Relaxed point defects in LaY3N4 (Pmn21)

Each is one defect in a periodic cell, named by the atoms that it adds and removes. Nearby atoms may have rearranged, and its site needn't be the most stable one. Unless it was free, the lattice is the bulk crystal's, which may come from another functional.

One N vacancy (La8N31Y24), relaxed in r2SCAN:
63
Lattice="8.1411 -7.0736 0 -8.1411 -7.0736 0 0 21.2208 -10.158" pbc="T T T"
Y -2.025 4.707 -7.726
Y 2.025 4.707 -7.726
N -4.053 5.732 -7.73
N 4.053 5.732 -7.73
N 0 5.958 -7.728
La -4.089 8.195 -7.728
La 4.089 8.195 -7.728
Y 0 8.337 -7.727
N -6.174 9.514 -7.729
N -1.992 9.46 -7.729
N 1.992 9.46 -7.729
N 6.174 9.514 -7.729
Y -2.145 11.696 -7.728
Y 2.145 11.696 -7.728
Y 0 15.533 -7.727
N -4.069 1.125 -5.191
N 4.069 1.125 -5.191
N 0 1.314 -5.223
Y -6.105 2.374 -5.182
Y -2.041 2.385 -5.181
Y 2.041 2.385 -5.181
Y 6.105 2.374 -5.182
N -6.048 4.663 -5.227
N -2.096 4.666 -5.172
N 2.096 4.666 -5.172
N 6.048 4.663 -5.227
Y -4.069 5.813 -5.174
Y 4.069 5.813 -5.174
La 0 5.938 -5.185
N 0 8.395 -5.186
La 0 -1.145 -5.144
Y 0 -5.801 -2.654
N -1.968 -4.662 -2.652
N 1.968 -4.662 -2.652
Y -6.099 -2.391 -2.661
Y 6.099 -2.391 -2.661
N -4.071 -1.335 -2.653
N 4.071 -1.335 -2.653
N 0 -1.128 -2.706
N -1.968 2.412 -2.654
N 1.968 2.412 -2.654
N 0 -8.201 -2.595
Y -2.042 -2.39 -2.636
Y 2.042 -2.39 -2.636
La -4.071 1.137 -2.649
La 4.071 1.137 -2.649
Y 0 1.271 -2.643
La 0 -8.218 -0.154
N 0 -12.825 -0.121
Y -2.036 -11.774 -0.116
Y 2.036 -11.774 -0.116
N -2.094 -9.485 -0.078
N 2.094 -9.485 -0.078
Y -4.074 -8.335 -0.123
Y 4.074 -8.335 -0.123
N -4.07 -5.948 -0.112
N 4.07 -5.948 -0.112
N 0 -5.759 -0.082
Y -2.04 -4.688 -0.116
Y 2.04 -4.688 -0.116
N -2.096 -2.407 -0.135
N 2.096 -2.407 -0.135
La 0 -1.137 -0.111
